Relaxed structures: Fm-3m Ni(100) on P-4m2 AlGaAs2(001) [zincblende (100)]

5 cells of Ni(100) on 2 of AlGaAs2(001), with [031] along [110]; the film is strained by +3.0% and +3.0% in the plane and −3.3% along its normal. The learned potential PET-MAD placed the film on the substrate, for up to three pairs of terminations. DFT then relaxed up to 6 Å on each side of the interface, with the rest of the substrate held and the rest of the film rigid, and the same atoms of each slab alone.

The interface (Al8As16Ga8Ni35), relaxed in r2SCAN+rVV10:
67
Lattice="3.9959 3.9959 0 -3.9959 3.9959 0 0 0 46.08" pbc="T T F"
Ga 0 0 7.103
As -0.003 2.283 7.151
As 0 5.709 7.154
Al -1.999 5.991 8.646
Al 1.997 5.99 8.648
As -2.003 3.994 10.084
As 2.004 3.992 10.083
Ga 0 0 11.497
Ga 0 3.996 11.497
As 0 1.998 12.918
As 0 5.994 12.918
Al -1.998 1.998 14.333
Al 1.998 1.998 14.333
As -1.998 3.996 15.748
As 1.998 3.996 15.748
Ga 0 0 17.169
Ga 0 3.996 17.169
As 0 1.998 18.59
As 0 5.994 18.59
Al -1.998 1.998 20.005
Al 1.998 1.998 20.005
As -1.998 3.996 21.42
As 1.998 3.996 21.42
Ga 0.011 4.023 22.846
Ga -0.011 7.966 22.81
As 0.026 1.973 24.167
As -0.019 6.025 24.317
Al -1.932 2.088 25.634
Al -2.069 5.894 25.726
As 1.722 4.035 26.963
Ga -0.9 3.752 27.262
As -3.432 4.546 27.477
Ni -2.578 2.912 28.926
Ni 2.976 3.715 28.921
Ni 0.607 4.556 28.935
Ni -1.752 5.371 28.931
Ni -0.184 2.156 28.989
Ni 1.423 2.946 30.629
Ni -0.984 3.747 30.616
Ni -3.384 4.529 30.614
Ni 2.194 5.353 30.618
Ni -0.188 6.133 30.619
Ni -0.189 2.141 32.267
Ni -2.584 2.946 32.281
Ni 3.014 3.743 32.275
Ni 0.61 4.541 32.278
Ni -1.789 5.346 32.281
Ni 1.411 2.944 33.944
Ni -0.987 3.743 33.944
Ni -3.385 4.543 33.944
Ni 2.21 5.342 33.944
Ni -0.188 6.141 33.944
Ni -0.188 2.145 35.621
Ni -2.585 2.944 35.621
Ni 3.009 3.743 35.621
Ni 0.611 4.543 35.621
Ni -1.786 5.342 35.621
Ni 1.411 2.944 37.298
Ni -0.987 3.743 37.298
Ni -3.385 4.543 37.298
Ni 2.21 5.342 37.298
Ni -0.188 6.141 37.298
Ni -0.188 2.145 38.975
Ni -2.585 2.944 38.975
Ni 3.009 3.743 38.975
Ni 0.611 4.543 38.975
Ni -1.786 5.342 38.975

The strained slab of Fm-3m Ni(100) alone (Ni35), relaxed in r2SCAN+rVV10:
35
Lattice="3.9959 3.9959 0 -3.9959 3.9959 0 0 0 24" pbc="T T F"
Ni -0.189 2.146 7.04
Ni -2.586 2.945 7.04
Ni 3.008 3.745 7.04
Ni 0.611 4.544 7.04
Ni -1.787 5.343 7.04
Ni 1.41 2.946 8.638
Ni -0.988 3.745 8.638
Ni -3.385 4.544 8.638
Ni 2.209 5.343 8.638
Ni -0.189 6.142 8.638
Ni -0.189 2.146 10.33
Ni -2.586 2.946 10.33
Ni 3.008 3.745 10.33
Ni 0.611 4.544 10.33
Ni -1.787 5.343 10.33
Ni 1.41 2.946 12
Ni -0.988 3.745 12
Ni -3.385 4.544 12
Ni 2.209 5.343 12
Ni -0.189 6.142 12
Ni -0.189 2.146 13.677
Ni -2.586 2.946 13.677
Ni 3.008 3.745 13.677
Ni 0.611 4.544 13.677
Ni -1.787 5.343 13.677
Ni 1.41 2.946 15.353
Ni -0.988 3.745 15.353
Ni -3.385 4.544 15.353
Ni 2.209 5.343 15.353
Ni -0.189 6.142 15.353
Ni -0.189 2.146 17.03
Ni -2.586 2.946 17.03
Ni 3.008 3.745 17.03
Ni 0.611 4.544 17.03
Ni -1.787 5.343 17.03
